Relaxed structures: Zn2LaCP

In Zn2LaCP, a fraction x of the P atoms was replaced by As. Every composition used one cell of 20 atoms with 4 of these sites, and the atoms and the lattice relaxed.

Zn2LaCP (P4mm), relaxed in PBE (Quantum ESPRESSO):
{"group": "P4mm", "cell": {"a": 3.975, "c": 5.879}, "sites": [["C", "1a", 0, 0, 0.4458], ["La", "1a", 0, 0, 0.0265], ["P", "1b", 0.5, 0.5, 0.8682], ["Zn", "2c", 0, 0.5, 0.5471]]}

Zn4La2C2AsP (P4mm), relaxed in PBE (Quantum ESPRESSO):
{"group": "P4mm", "cell": {"a": 5.673, "c": 5.893}, "sites": [["As", "1a", 0, 0, 0.1281], ["C", "2c", 0, 0.5, 0.5532], ["La", "2c", 0, 0.5, 0.9713], ["P", "1b", 0.5, 0.5, 0.1302], ["Zn", "4d", 0.2521, 0.2521, 0.4558]]}

Zn2LaCAs (P4mm), relaxed in PBE (Quantum ESPRESSO):
{"group": "P4mm", "cell": {"a": 4.046, "c": 5.912}, "sites": [["As", "1a", 0, 0, 0.8735], ["C", "1b", 0.5, 0.5, 0.4474], ["La", "1b", 0.5, 0.5, 0.031], ["Zn", "2c", 0, 0.5, 0.5415]]}
